Relaxed structures: Pm-3m KTaO3(110) on P63mc InN(11-20)

3 cells of KTaO3(110) on 2 of InN(11-20), with [1-10] along [0001]; the film is strained by +2.7% and +1.6% in the plane and −1.2% along its normal. The learned potential PET-MAD placed the film on the substrate, for up to three pairs of terminations. DFT then relaxed up to 6 Å on each side of the interface, with the rest of the substrate held and the rest of the film rigid, and the same atoms of each slab alone.

The interface (52 In, 21 K, 52 N, 63 O and 21 Ta atoms), relaxed in r2SCAN+rVV10:
209
Lattice="5.723 0 0 0 12.2644 0 0 0 56" pbc="T T F"
N 0.712 1.997 7.118
N 3.573 4.13 7.121
N 0.712 8.13 7.118
N 3.573 10.263 7.121
In 2.737 2.245 7.367
In 5.599 3.882 7.37
In 2.737 8.377 7.367
In 5.599 10.014 7.37
In 0.01 0.993 8.87
N 3.57 1.031 8.915
N 0.709 5.1 8.916
In 2.872 5.137 8.872
In 0.01 7.125 8.87
N 3.57 7.163 8.915
N 0.709 11.232 8.916
In 2.872 11.269 8.872
N 0.695 2.032 10.671
In 2.865 2.053 10.709
In 0.003 4.077 10.71
N 3.556 4.099 10.672
N 0.695 8.164 10.671
In 2.865 8.185 10.709
In 0.003 10.209 10.71
N 3.556 10.231 10.672
In 0.011 1.022 12.451
N 3.566 1.022 12.451
N 0.705 5.11 12.451
In 2.872 5.11 12.451
In 0.011 7.154 12.451
N 3.566 7.154 12.451
N 0.705 11.242 12.451
In 2.872 11.242 12.451
N 0.705 2.044 14.221
In 2.872 2.044 14.221
In 0.011 4.088 14.221
N 3.566 4.088 14.221
N 0.705 8.176 14.221
In 2.872 8.176 14.221
In 0.011 10.22 14.221
N 3.566 10.22 14.221
In 0.011 1.022 15.991
N 3.566 1.022 15.991
N 0.705 5.11 15.991
In 2.872 5.11 15.991
In 0.011 7.154 15.991
N 3.566 7.154 15.991
N 0.705 11.242 15.991
In 2.872 11.242 15.991
N 0.705 2.044 17.762
In 2.872 2.044 17.762
In 0.011 4.088 17.762
N 3.566 4.088 17.762
N 0.705 8.176 17.762
In 2.872 8.176 17.762
In 0.011 10.22 17.762
N 3.566 10.22 17.762
In 0.011 1.022 19.532
N 3.566 1.022 19.532
N 0.705 5.11 19.532
In 2.872 5.11 19.532
In 0.011 7.154 19.532
N 3.566 7.154 19.532
N 0.705 11.242 19.532
In 2.872 11.242 19.532
N 0.705 2.044 21.302
In 2.872 2.044 21.302
In 0.011 4.088 21.302
N 3.566 4.088 21.302
N 0.705 8.176 21.302
In 2.872 8.176 21.302
In 0.011 10.22 21.302
N 3.566 10.22 21.302
In 0.011 1.022 23.072
N 3.566 1.022 23.072
N 0.705 5.11 23.072
In 2.872 5.11 23.072
In 0.011 7.154 23.072
N 3.566 7.154 23.072
N 0.705 11.242 23.072
In 2.872 11.242 23.072
N 0.704 8.283 24.73
In 2.864 2 24.841
In 0.008 3.99 24.762
In 2.856 8.272 24.792
N 0.7 1.961 24.876
N 3.564 4.06 24.863
In 0.007 10.313 24.883
N 3.546 10.327 24.984
N 0.746 5.108 26.402
In 5.714 7.103 26.384
N 3.57 7.199 26.5
In 2.879 5.191 26.597
N 3.581 1.064 26.651
N 0.691 11.268 26.746
In 0.033 1.083 26.789
In 2.867 11.284 26.878
In 2.851 2.482 28.132
N 0.658 7.948 28.123
In 5.697 4.228 28.151
In 5.652 9.872 28.195
In 2.722 8.057 28.252
N 0.774 2.26 28.418
N 3.609 4.518 28.603
N 3.588 10.032 28.822
O 3.778 1.352 29.627
O 1.072 5.281 29.648
O 1.085 9.982 29.942
O 2.986 7.287 30.302
Ta 2.603 5.407 30.626
K 5.676 7.573 30.726
K 5.544 11.981 30.699
Ta 2.738 9.968 30.772
K 5.555 3.379 30.99
O 2.704 3.427 31.073
O 2.733 11.769 31.128
Ta 2.834 1.536 31.199
O 1.118 1.409 32.127
O 4.404 5.476 32.13
O 4.344 9.646 32.064
O 1.518 5.598 32.238
O 1.526 9.508 32.369
O 4.149 1.466 32.468
Ta 5.672 5.666 33.56
K 2.869 7.593 33.566
O 5.678 7.561 33.607
Ta 0.001 9.707 33.56
O 5.71 11.639 33.616
Ta 0.014 1.532 33.749
O 0.024 3.426 33.674
K 2.858 3.668 33.712
K 2.858 11.583 33.749
O 1.482 1.419 34.988
O 1.452 5.536 35.025
O 4.305 5.526 35
O 4.25 9.615 34.982
O 4.318 1.426 35.094
O 1.382 9.634 35.065
Ta 2.854 1.449 36.419
O 2.854 3.493 36.419
K 5.716 3.493 36.419
Ta 2.854 5.537 36.419
O 2.854 7.581 36.419
K 5.716 7.581 36.419
Ta 2.854 9.625 36.419
O 2.854 11.669 36.419
K 5.716 11.669 36.419
O 1.424 1.449 37.811
O 4.285 1.449 37.811
O 1.424 5.537 37.811
O 4.285 5.537 37.811
O 1.424 9.625 37.811
O 4.285 9.625 37.811
Ta 5.716 1.449 39.202
K 2.854 3.493 39.202
O 5.716 3.493 39.202
Ta 5.716 5.537 39.202
K 2.854 7.581 39.202
O 5.716 7.581 39.202
Ta 5.716 9.625 39.202
K 2.854 11.669 39.202
O 5.716 11.669 39.202
O 1.424 1.449 40.593
O 4.285 1.449 40.593
O 1.424 5.537 40.593
O 4.285 5.537 40.593
O 1.424 9.625 40.593
O 4.285 9.625 40.593
Ta 2.854 1.449 41.984
O 2.854 3.493 41.984
K 5.716 3.493 41.984
Ta 2.854 5.537 41.984
O 2.854 7.581 41.984
K 5.716 7.581 41.984
Ta 2.854 9.625 41.984
O 2.854 11.669 41.984
K 5.716 11.669 41.984
O 1.424 1.449 43.376
O 4.285 1.449 43.376
O 1.424 5.537 43.376
O 4.285 5.537 43.376
O 1.424 9.625 43.376
O 4.285 9.625 43.376
K 2.858 3.482 44.708
O 5.717 3.519 44.742
K 2.858 7.57 44.708
O 5.717 7.607 44.742
K 2.858 11.658 44.708
O 5.717 11.695 44.742
Ta 0.033 1.318 44.773
Ta 0.033 5.406 44.773
Ta 0.033 9.494 44.773
O 4.159 1.472 46.033
O 4.159 5.56 46.033
O 4.159 9.648 46.033
O 1.127 1.438 46.347
O 1.127 5.526 46.347
O 1.127 9.614 46.347
Ta 2.918 1.538 47.4
O 2.648 3.488 47.446
Ta 2.918 5.626 47.4
O 2.648 7.576 47.446
Ta 2.918 9.714 47.4
O 2.648 11.664 47.446
K 5.57 3.516 48.071
K 5.57 7.604 48.071
K 5.57 11.693 48.071
O 3.937 1.436 48.865
O 3.937 5.524 48.865
O 3.937 9.613 48.865

The strained slab of Pm-3m KTaO3(110) alone (21 K, 63 O and 21 Ta atoms), relaxed in r2SCAN+rVV10:
105
Lattice="5.723 0 0 0 12.2644 0 0 0 33.6" pbc="T T F"
O 3.845 1.414 7.146
O 3.845 5.502 7.145
O 3.846 9.59 7.146
K 5.505 3.517 7.928
K 5.505 7.605 7.929
K 5.505 11.694 7.928
Ta 2.858 1.516 8.627
O 2.593 3.462 8.597
Ta 2.858 5.604 8.627
O 2.593 7.551 8.596
Ta 2.858 9.692 8.627
O 2.592 11.638 8.597
O 1.033 1.407 9.604
O 1.033 5.495 9.604
O 1.033 9.584 9.604
O 4.095 1.443 9.998
O 4.095 5.531 9.998
O 4.095 9.619 9.999
Ta 0 1.566 11.215
Ta 0 5.654 11.215
Ta 0 9.743 11.215
K 2.835 3.528 11.304
O 5.68 3.457 11.252
O 5.68 7.545 11.252
K 2.835 7.616 11.304
O 5.68 11.633 11.252
K 2.835 11.704 11.304
O 1.436 1.444 12.554
O 1.436 5.532 12.554
O 4.268 5.527 12.65
O 1.436 9.62 12.554
O 4.268 1.439 12.65
O 4.268 9.615 12.65
Ta 2.854 1.452 14.009
O 2.854 3.496 14.009
K 5.715 3.496 14.009
Ta 2.854 5.54 14.009
O 2.854 7.584 14.009
K 5.715 7.584 14.009
Ta 2.854 9.628 14.009
O 2.854 11.672 14.009
K 5.715 11.672 14.009
O 1.423 1.452 15.401
O 4.284 1.452 15.401
O 1.423 5.54 15.401
O 4.284 5.54 15.401
O 1.423 9.628 15.401
O 4.284 9.628 15.401
Ta 5.715 1.452 16.792
K 2.854 3.496 16.792
O 5.715 3.496 16.792
Ta 5.715 5.54 16.792
K 2.854 7.584 16.792
O 5.715 7.584 16.792
Ta 5.715 9.628 16.792
K 2.854 11.672 16.792
O 5.715 11.672 16.792
O 1.423 1.452 18.183
O 4.284 1.452 18.183
O 1.423 5.54 18.183
O 4.284 5.54 18.183
O 1.423 9.628 18.183
O 4.284 9.628 18.183
Ta 2.854 1.452 19.574
O 2.854 3.496 19.574
K 5.715 3.496 19.574
Ta 2.854 5.54 19.574
O 2.854 7.584 19.574
K 5.715 7.584 19.574
Ta 2.854 9.628 19.574
O 2.854 11.672 19.574
K 5.715 11.672 19.574
O 1.423 1.452 20.965
O 4.284 1.452 20.965
O 1.423 5.54 20.965
O 4.284 5.54 20.965
O 1.423 9.628 20.965
O 4.284 9.628 20.965
K 2.857 3.485 22.298
O 5.716 3.522 22.332
K 2.857 7.573 22.298
O 5.716 7.61 22.332
K 2.857 11.661 22.298
O 5.716 11.698 22.332
Ta 0.033 1.321 22.363
Ta 0.033 5.41 22.363
Ta 0.033 9.498 22.363
O 4.158 1.475 23.623
O 4.158 5.563 23.623
O 4.158 9.651 23.623
O 1.126 1.441 23.937
O 1.126 5.529 23.937
O 1.126 9.618 23.937
Ta 2.917 1.541 24.99
O 2.647 3.491 25.036
Ta 2.917 5.629 24.99
O 2.647 7.58 25.036
Ta 2.917 9.717 24.99
O 2.647 11.668 25.036
K 5.569 3.52 25.661
K 5.569 7.608 25.661
K 5.569 11.696 25.661
O 3.936 1.44 26.455
O 3.936 5.528 26.455
O 3.936 9.616 26.455
